Relaxed structures from a DFT study of the gas-phase protolysis CuI + N2H4 → Cu(NH2NH) + HI

They can include metastable forms and fragments. Learned potentials proposed many of the starting structures.

The reactants' complex (1 Cu, 4 H, 1 I and 2 N atoms, singlet), relaxed in ωB97X-D3(BJ):
8
pbc="F F F"
Cu -0.063 1.456 0.636
I 0.125 3.81 0.891
N 0.593 -1.001 -0.693
H 0.186 -1.833 -1.109
H 0.685 -0.292 -1.41
N -0.262 -0.488 0.337
H -1.245 -0.681 0.151
H -0.018 -0.971 1.197
